Relaxed structures from a DFT study of C on Si's site next to Zn on Si's site in Si (Fd-3m)

They can include metastable forms and reference structures, such as a clean host or a free molecule. Learned potentials proposed many of the starting structures, and made any amorphous part.

A periodic cell (CSi214Zn, charge -2), relaxed in HSE06:
216
Lattice="16.3327 0 0 0 0 16.3327 0 -16.3327 0" pbc="T T T"
Si 0.61 -15.676 0.607
Si 11.672 -15.668 0.595
Si 14.307 -13.033 0.595
Si 14.315 -1.971 0.607
Si 6.121 -15.655 0.674
Si 3.408 -12.924 0.667
Si 8.863 -12.94 0.672
Si 0.679 -10.216 0.677
Si 6.132 -10.208 0.674
Si 11.579 -10.224 0.672
Si 3.401 -7.485 0.676
Si 8.847 -7.493 0.674
Si 14.294 -7.482 0.674
Si 6.124 -4.762 0.676
Si 11.563 -4.769 0.667
Si 0.676 -4.739 0.674
Si 3.377 -2.038 0.674
Si 8.855 -2.04 0.677
Si 4.757 -14.293 2.036
Si 10.272 -14.31 1.977
Si 15.694 -14.3 2.025
Si 2.043 -11.575 2.04
Si 7.494 -11.578 2.033
Si 12.948 -11.634 1.977
Si 10.217 -8.855 2.033
Si 15.651 -8.851 2.034
Si 4.765 -8.848 2.037
Si 2.033 -6.116 2.03
Si 7.487 -6.126 2.037
Si 12.932 -6.118 2.036
Si 4.755 -3.394 2.03
Si 10.214 -3.404 2.041
Si 15.622 -3.36 1.997
Si 1.999 -0.65 1.997
Si 7.49 -0.68 2.034
Si 12.939 -0.722 2.025
Si 3.385 -15.664 3.382
Si 8.88 -15.651 3.368
Si 14.297 -15.658 3.367
Si 0.669 -12.924 3.405
Si 6.126 -12.936 3.395
Si 11.581 -12.942 3.382
Si 3.401 -10.21 3.399
Si 8.851 -10.212 3.397
Si 14.29 -10.241 3.368
Si 0.678 -7.485 3.398
Si 6.125 -7.486 3.399
Si 11.575 -7.487 3.395
Si 3.4 -4.761 3.397
Si 8.849 -4.762 3.399
Si 14.303 -4.746 3.382
Si 0.676 -2.038 3.375
Si 6.124 -2.039 3.398
Si 11.563 -2.03 3.405
Si 7.5 -14.297 4.745
Si 12.943 -14.304 4.746
Si 10.217 -11.578 4.75
Si 12.936 -8.861 4.745
Si 15.651 -0.679 4.747
Si 2.038 -14.293 4.754
Si 4.763 -11.574 4.761
Si 15.654 -11.566 4.766
Si 2.039 -8.848 4.762
Si 7.488 -8.849 4.76
Si 4.762 -6.123 4.76
Si 10.213 -6.124 4.761
Si 15.646 -6.121 4.757
Si 2.033 -3.394 4.753
Si 7.487 -3.4 4.762
Si 12.932 -3.399 4.754
Si 4.76 -0.675 4.757
Si 10.204 -0.682 4.766
Si 0.676 -15.655 6.119
Si 6.128 -15.652 6.126
Si 11.574 -15.652 6.119
Si 3.398 -12.936 6.123
Si 8.851 -12.934 6.117
Si 14.291 -12.936 6.119
Si 0.676 -10.208 6.129
Si 6.124 -10.21 6.122
Si 11.573 -10.212 6.117
Si 3.401 -7.486 6.123
Si 8.849 -7.485 6.122
Si 14.291 -7.489 6.126
Si 0.678 -4.762 6.122
Si 6.125 -4.763 6.123
Si 11.575 -4.759 6.123
Si 3.401 -2.039 6.122
Si 8.847 -2.037 6.129
Si 14.294 -2.037 6.119
Si 4.748 -14.297 7.498
Si 10.212 -14.292 7.483
Si 15.649 -14.296 7.488
Si 2.036 -11.578 7.491
Si 7.485 -11.573 7.482
Si 12.931 -11.573 7.483
Si 15.648 -8.857 7.494
Si 4.762 -8.849 7.486
Si 10.212 -8.846 7.482
Si 2.039 -6.126 7.485
Si 7.488 -6.123 7.486
Si 12.936 -6.109 7.498
Si 4.765 -3.4 7.485
Si 10.217 -3.397 7.491
Si 15.651 -3.398 7.488
Si 2.037 -0.68 7.488
Si 7.496 -0.677 7.494
Si 12.935 -0.678 7.488
Si 6.119 -12.934 8.848
Si 11.569 -12.93 8.844
Si 3.399 -10.212 8.849
Si 8.846 -10.207 8.844
Si 0.676 -7.493 8.845
Si 6.124 -7.485 8.847
Si 11.573 -7.48 8.848
Si 3.401 -4.762 8.847
Si 8.851 -4.76 8.849
Si 6.132 -2.037 8.845
Si 3.371 -15.651 8.878
Si 8.865 -15.652 8.863
Si 14.291 -15.652 8.859
Si 0.674 -12.94 8.861
Si 14.291 -10.226 8.863
Si 14.29 -4.732 8.878
Si 0.679 -2.04 8.852
Si 11.579 -2.035 8.861
Si 7.485 -14.292 10.209
Si 12.923 -14.284 10.214
Si 4.752 -11.578 10.215
Si 10.207 -11.568 10.204
Si 15.642 -11.601 10.238
Si 2.036 -8.855 10.214
Si 7.485 -8.846 10.21
Si 12.931 -8.846 10.209
Si 4.763 -6.124 10.211
Si 10.217 -6.113 10.215
Si 15.654 -6.129 10.202
Si 2.043 -3.404 10.211
Si 7.494 -3.397 10.214
Si 4.768 -0.682 10.202
Si 10.24 -0.671 10.238
Si 15.655 -0.683 10.224
Si 1.98 -14.309 10.27
Si 12.948 -3.341 10.27
Si 6.122 -15.652 11.572
Si 11.619 -15.656 11.617
Si 14.295 -12.98 11.617
Si 3.384 -12.942 11.579
Si 8.846 -12.93 11.566
Si 0.674 -10.224 11.577
Si 6.119 -10.212 11.571
Si 11.569 -10.207 11.566
Si 3.398 -7.487 11.573
Si 8.851 -7.48 11.571
Si 14.291 -7.483 11.572
Si 0.669 -4.769 11.561
Si 6.126 -4.759 11.573
Si 11.581 -4.746 11.579
Si 3.408 -2.03 11.561
Si 8.863 -2.035 11.577
Si 0.598 -15.668 11.669
Si 14.307 -1.958 11.669
Si 4.749 -14.304 12.941
Si 10.216 -14.284 12.921
Si 1.98 -11.633 12.946
Si 7.485 -11.573 12.929
Si 12.923 -11.577 12.921
Si 4.748 -8.861 12.933
Si 15.649 -8.851 12.933
Si 10.212 -8.846 12.929
Si 2.038 -6.118 12.929
Si 7.5 -6.109 12.933
Si 12.943 -6.11 12.941
Si 4.757 -3.399 12.929
Si 15.694 -3.388 12.937
Si 10.272 -3.341 12.946
Si 2.027 -0.722 12.937
Si 7.49 -0.678 12.933
Si 15.401 -14.478 13.115
Si 13.117 -0.43 13.115
C 14.158 -15.519 14.155
Si 3.37 -15.658 14.294
Si 8.862 -15.652 14.289
Si 0.598 -13.033 14.305
Si 11.619 -12.98 14.292
Si 6.122 -12.936 14.289
Si 3.371 -10.241 14.288
Si 8.865 -10.226 14.289
Si 14.291 -10.223 14.289
Si 0.676 -7.482 14.291
Si 6.128 -7.489 14.289
Si 11.575 -7.483 14.289
Si 3.385 -4.746 14.3
Si 8.88 -4.732 14.288
Si 14.297 -4.731 14.294
Si 0.61 -1.971 14.313
Si 6.121 -2.037 14.291
Si 11.672 -1.959 14.305
Si 13.117 -14.478 15.399
Zn 15.406 -0.434 15.404
Si 7.49 -14.296 15.647
Si 10.24 -11.601 15.64
Si 2.037 -8.851 15.649
Si 7.496 -8.857 15.646
Si 12.935 -8.851 15.647
Si 4.76 -6.121 15.644
Si 15.651 -6.11 15.649
Si 1.999 -3.36 15.62
Si 7.49 -3.398 15.649
Si 4.749 -0.679 15.649
Si 2.027 -14.3 15.692
Si 4.768 -11.566 15.652
Si 15.655 -11.587 15.652
Si 10.204 -6.129 15.652
Si 12.939 -3.388 15.692
Si 10.226 -0.683 15.652
